Relaxed structures: Ba2CuAuO4

Biaxial strain was applied to Ba2CuAuO4 in the (100) plane. Positive strain is tensile. Indices refer to the conventional cell of the ordered crystal (P4/mmm). The atoms and the rest of the lattice relaxed, so that the only stress is the imposed one.

Ba2CuAuO4 (P4/mmm), spin-polarized, relaxed in HSE06:
{"group": "P4/mmm", "cell": {"a": 3.842, "c": 9.256}, "sites": [["Au", "1d", 0.5, 0.5, 0.5], ["Ba", "2g", 0, 0, 0.2135], ["Cu", "1c", 0.5, 0.5, 0], ["O", "2f", 0, 0.5, 0], ["O", "2h", 0.5, 0.5, 0.2896]]}

Ba2CuAuO4 (P4/mmm), -1% biaxial strain in the (100) plane, spin-polarized, relaxed in PBEsol:
{"group": "Pmmm", "cell": {"a": 3.762, "b": 3.826, "c": 9.034}, "sites": [["Au", "1h", 0.5, 0.5, 0.5], ["Ba", "2q", 0, 0, 0.218], ["Cu", "1f", 0.5, 0.5, 0], ["O", "1b", 0.5, 0, 0], ["O", "1e", 0, 0.5, 0], ["O", "2t", 0.5, 0.5, 0.2838]]}

Ba2CuAuO4 (P4/mmm), -1% biaxial strain in the (100) plane, spin-polarized, relaxed in r2SCAN:
{"group": "Pmmm", "cell": {"a": 3.788, "b": 3.852, "c": 9.122}, "sites": [["Au", "1h", 0.5, 0.5, 0.5], ["Ba", "2q", 0, 0, 0.2188], ["Cu", "1f", 0.5, 0.5, 0], ["O", "1b", 0.5, 0, 0], ["O", "1e", 0, 0.5, 0], ["O", "2t", 0.5, 0.5, 0.2847]]}

Ba2CuAuO4 (P4/mmm), -1% biaxial strain in the (100) plane, spin-polarized, relaxed in HSE06:
{"group": "Pmmm", "cell": {"a": 3.804, "b": 3.893, "c": 9.161}, "sites": [["Au", "1h", 0.5, 0.5, 0.5], ["Ba", "2q", 0, 0, 0.2123], ["Cu", "1f", 0.5, 0.5, 0], ["O", "1b", 0.5, 0, 0], ["O", "1e", 0, 0.5, 0], ["O", "2t", 0.5, 0.5, 0.2887]]}

Ba2CuAuO4 (P4/mmm), -2% biaxial strain in the (100) plane, spin-polarized, relaxed in PBEsol:
{"group": "Pmmm", "cell": {"a": 3.724, "b": 3.853, "c": 8.942}, "sites": [["Au", "1h", 0.5, 0.5, 0.5], ["Ba", "2q", 0, 0, 0.2191], ["Cu", "1f", 0.5, 0.5, 0], ["O", "1b", 0.5, 0, 0], ["O", "1e", 0, 0.5, 0], ["O", "2t", 0.5, 0.5, 0.2817]]}

Ba2CuAuO4 (P4/mmm), -2% biaxial strain in the (100) plane, spin-polarized, relaxed in r2SCAN:
{"group": "Pmmm", "cell": {"a": 3.75, "b": 3.88, "c": 9.03}, "sites": [["Au", "1h", 0.5, 0.5, 0.5], ["Ba", "2q", 0, 0, 0.2198], ["Cu", "1f", 0.5, 0.5, 0], ["O", "1b", 0.5, 0, 0], ["O", "1e", 0, 0.5, 0], ["O", "2t", 0.5, 0.5, 0.2827]]}

Ba2CuAuO4 (P4/mmm), -3% biaxial strain in the (100) plane, spin-polarized, relaxed in PBEsol:
{"group": "Pmmm", "cell": {"a": 3.686, "b": 3.884, "c": 8.851}, "sites": [["Au", "1h", 0.5, 0.5, 0.5], ["Ba", "2q", 0, 0, 0.2203], ["Cu", "1f", 0.5, 0.5, 0], ["O", "1b", 0.5, 0, 0], ["O", "1e", 0, 0.5, 0], ["O", "2t", 0.5, 0.5, 0.2796]]}

Ba2CuAuO4 (P4/mmm), -3% biaxial strain in the (100) plane, spin-polarized, relaxed in r2SCAN:
{"group": "Pmmm", "cell": {"a": 3.711, "b": 3.91, "c": 8.938}, "sites": [["Au", "1h", 0.5, 0.5, 0.5], ["Ba", "2q", 0, 0, 0.2209], ["Cu", "1f", 0.5, 0.5, 0], ["O", "1b", 0.5, 0, 0], ["O", "1e", 0, 0.5, 0], ["O", "2t", 0.5, 0.5, 0.2807]]}

Ba2CuAuO4 (P4/mmm), -3% biaxial strain in the (100) plane, spin-polarized, relaxed in HSE06:
{"group": "Pmmm", "cell": {"a": 3.727, "b": 3.88, "c": 8.976}, "sites": [["Au", "1h", 0.5, 0.5, 0.5], ["Ba", "2q", 0, 0, 0.2205], ["Cu", "1f", 0.5, 0.5, 0], ["O", "1b", 0.5, 0, 0], ["O", "1e", 0, 0.5, 0], ["O", "2t", 0.5, 0.5, 0.2824]]}

Ba2CuAuO4 (P4/mmm), -3% biaxial strain in the (100) plane, other dimensions held, spin-polarized, relaxed in PBEsol:
{"group": "Pmmm", "cell": {"a": 3.686, "b": 3.8, "c": 8.851}, "sites": [["Au", "1h", 0.5, 0.5, 0.5], ["Ba", "2q", 0, 0, 0.2216], ["Cu", "1f", 0.5, 0.5, 0], ["O", "1b", 0.5, 0, 0], ["O", "1e", 0, 0.5, 0], ["O", "2t", 0.5, 0.5, 0.2797]]}

Ba2CuAuO4 (P4/mmm), -3% biaxial strain in the (100) plane, other dimensions held, spin-polarized, relaxed in r2SCAN:
{"group": "Pmmm", "cell": {"a": 3.711, "b": 3.826, "c": 8.938}, "sites": [["Au", "1h", 0.5, 0.5, 0.5], ["Ba", "2q", 0, 0, 0.2222], ["Cu", "1f", 0.5, 0.5, 0], ["O", "1b", 0.5, 0, 0], ["O", "1e", 0, 0.5, 0], ["O", "2t", 0.5, 0.5, 0.2807]]}

Ba2CuAuO4 (P4/mmm), -3% biaxial strain in the (100) plane, other dimensions held, spin-polarized, relaxed in HSE06:
{"group": "Pmmm", "cell": {"a": 3.727, "b": 3.843, "c": 8.976}, "sites": [["Au", "1h", 0.5, 0.5, 0.5], ["Ba", "2q", 0, 0, 0.2158], ["Cu", "1f", 0.5, 0.5, 0], ["O", "1b", 0.5, 0, 0], ["O", "1e", 0, 0.5, 0], ["O", "2t", 0.5, 0.5, 0.2851]]}
